Relaxed structures from a DFT study of a free-standing (-201) film of 6 cation layers cut from β (C2/m) Ga2O3; indexed on a 12.2 × 3.0 × 5.8 Å cell, 2×1 cell, with 2 HF taken up on each face per 45 Å² cell

They can include metastable forms, forms that only their symmetry keeps from distorting, and reference structures, such as a clean host or a free molecule. Many lattices were held, and may come from another functional. Learned potentials proposed many of the starting structures, and made any amorphous part.

A film (4 F, 24 Ga, 4 H and 36 O atoms), relaxed in r2SCAN+rVV10:
68
Lattice="6.0842 0 0 1.521 7.3714 0 0 0 30.8" pbc="T T F"
H 6.089 3.713 6.988
F 3.047 4.335 7.548
O 6.085 4.535 7.488
Ga 1.508 4.914 8.745
Ga 4.578 4.898 8.747
H 3.052 0.887 8.782
O 3.044 5.925 9.344
O 6.084 5.926 9.423
O 3.039 0.88 9.745
F 6.091 0.886 9.71
O 1.512 3.326 9.722
O 4.574 3.315 9.726
Ga 3.039 2.669 10.668
Ga 6.088 2.672 10.7
Ga 3.054 7.223 10.729
Ga 6.072 7.228 10.766
O 1.509 1.629 11.691
O 4.58 1.625 11.7
O 1.534 6.625 11.751
O 4.552 6.626 11.789
O 3.044 4.102 11.961
O 6.087 4.111 11.978
Ga 1.527 4.961 12.537
Ga 4.561 4.952 12.545
Ga 1.522 1.484 13.56
Ga 4.568 1.487 13.571
O 3.043 2.347 14.151
O 6.089 2.347 14.158
O 1.526 4.798 14.394
O 4.564 4.793 14.399
O 3.043 7.199 14.36
O 6.086 7.194 14.357
Ga 3.046 3.826 15.412
Ga 6.088 3.828 15.411
Ga 1.523 6.548 15.39
Ga 4.565 6.55 15.389
O 1.524 3.182 16.444
O 4.567 3.177 16.441
O 3.047 5.582 16.402
O 6.085 5.578 16.406
O 3.046 0.658 16.65
O 6.085 0.657 16.643
Ga 1.522 1.517 17.23
Ga 4.567 1.52 17.241
Ga 3.05 5.423 18.256
Ga 6.083 5.415 18.264
O 1.524 6.265 18.821
O 4.567 6.273 18.839
O 3.059 3.75 19.011
O 6.078 3.751 19.05
O 1.51 1.379 19.101
O 4.581 1.375 19.109
Ga 1.539 3.147 20.034
Ga 3.049 0.335 20.132
Ga 6.084 0.332 20.1
Ga 4.557 3.152 20.072
O 3.05 2.124 21.055
F 6.083 2.118 21.091
O 6.098 7.049 21.077
O 3.035 7.06 21.074
O 1.527 4.45 21.377
O 4.566 4.451 21.457
H 3.038 2.117 22.019
Ga 3.031 5.479 22.054
Ga 6.102 5.461 22.054
O 1.523 5.841 23.312
F 4.56 6.043 23.252
H 1.518 6.663 23.812

A film (4 F, 24 Ga, 4 H and 36 O atoms), relaxed in r2SCAN+rVV10:
68
Lattice="6.0842 0 0 1.521 7.3714 0 0 0 30.9" pbc="T T F"
H 3.054 3.789 6.998
F 6.095 4.381 7.615
O 3.056 4.557 7.577
Ga 1.543 4.92 8.834
Ga 4.57 4.907 8.833
H 3.053 0.861 8.874
O 6.098 5.932 9.444
O 3.057 5.917 9.521
O 3.058 0.878 9.837
F 6.096 0.885 9.802
O 1.528 3.325 9.802
O 4.582 3.32 9.802
Ga 3.055 2.673 10.76
Ga 6.098 2.673 10.77
Ga 6.086 7.227 10.831
Ga 3.069 7.231 10.854
O 1.522 1.633 11.782
O 4.589 1.633 11.779
O 1.528 6.632 11.847
O 4.585 6.63 11.886
O 6.099 4.114 12.049
O 3.055 4.104 12.054
Ga 1.535 4.962 12.623
Ga 4.576 4.952 12.631
Ga 4.58 1.486 13.648
Ga 1.533 1.492 13.653
O 3.058 2.349 14.238
O 6.097 2.354 14.24
O 3.055 7.202 14.445
O 6.099 7.2 14.449
O 1.535 4.8 14.479
O 4.576 4.796 14.485
Ga 3.057 3.829 15.497
Ga 6.097 3.831 15.498
Ga 1.534 6.551 15.477
Ga 4.577 6.553 15.476
O 1.535 3.183 16.528
O 4.577 3.18 16.528
O 3.057 5.584 16.487
O 6.095 5.58 16.494
O 3.057 0.659 16.738
O 6.097 0.66 16.73
Ga 1.533 1.52 17.318
Ga 4.579 1.522 17.327
Ga 3.056 5.42 18.34
Ga 6.09 5.413 18.351
O 1.531 6.263 18.907
O 4.573 6.27 18.926
O 3.064 3.747 19.097
O 6.085 3.748 19.136
O 1.518 1.377 19.188
O 4.588 1.373 19.195
Ga 1.545 3.143 20.123
Ga 3.055 0.332 20.219
Ga 6.09 0.331 20.185
Ga 4.562 3.151 20.157
O 3.058 2.12 21.142
F 6.089 2.115 21.178
O 6.104 7.046 21.163
O 3.04 7.058 21.161
O 1.532 4.447 21.464
O 4.57 4.449 21.542
H 3.048 2.114 22.105
Ga 3.035 5.476 22.14
Ga 6.106 5.458 22.139
F 4.565 6.039 23.338
O 1.527 5.836 23.399
H 1.523 6.656 23.902

A film (4 F, 24 Ga, 4 H and 36 O atoms), relaxed in r2SCAN+rVV10:
68
Lattice="6.0842 0 0 1.521 7.3714 0 0 0 30.7" pbc="T T F"
H 3.045 3.715 7
O 3.041 4.538 7.499
F 6.087 4.338 7.557
H 6.089 0.891 8.79
Ga 1.533 4.901 8.757
Ga 4.547 4.917 8.756
O 3.038 5.929 9.433
O 6.083 5.928 9.354
F 3.045 0.89 9.719
O 1.529 3.318 9.735
O 4.552 3.329 9.732
O 6.077 0.884 9.754
Ga 3.044 2.674 10.708
Ga 6.079 2.672 10.678
Ga 6.094 7.226 10.739
Ga 3.026 7.233 10.773
O 1.533 1.63 11.707
O 4.548 1.633 11.701
O 1.507 6.629 11.798
O 4.571 6.629 11.759
O 3.041 4.113 11.988
O 6.082 4.107 11.969
Ga 4.565 4.965 12.545
Ga 1.516 4.955 12.553
Ga 1.521 1.491 13.578
Ga 4.56 1.489 13.569
O 3.042 2.351 14.169
O 6.082 2.352 14.16
O 1.518 4.796 14.407
O 4.564 4.8 14.401
O 3.042 7.196 14.359
O 6.082 7.2 14.363
Ga 3.043 3.833 15.421
Ga 6.084 3.832 15.42
Ga 1.519 6.552 15.392
Ga 4.562 6.551 15.394
O 3.042 5.584 16.411
O 6.083 5.584 16.412
O 1.521 3.187 16.455
O 4.564 3.188 16.455
O 3.041 0.662 16.644
O 6.084 0.663 16.642
Ga 1.521 1.521 17.236
Ga 4.563 1.521 17.234
Ga 3.041 5.427 18.268
Ga 6.083 5.427 18.268
O 1.52 6.281 18.833
O 4.562 6.281 18.834
O 1.521 1.384 19.101
O 4.563 1.384 19.099
O 3.043 3.776 19.077
O 6.085 3.777 19.077
Ga 3.041 0.352 20.118
Ga 6.083 0.352 20.118
Ga 1.522 3.142 20.088
Ga 4.564 3.142 20.087
O 3.042 2.137 21.089
O 6.084 2.137 21.089
O 3.04 7.051 21.074
O 6.082 7.051 21.074
O 1.523 4.491 21.452
O 4.565 4.491 21.452
Ga 3.042 5.429 21.979
Ga 6.084 5.429 21.979
H 3.042 2.099 22.054
H 6.083 2.099 22.054
F 3.085 5.699 23.7
F 6.127 5.699 23.7
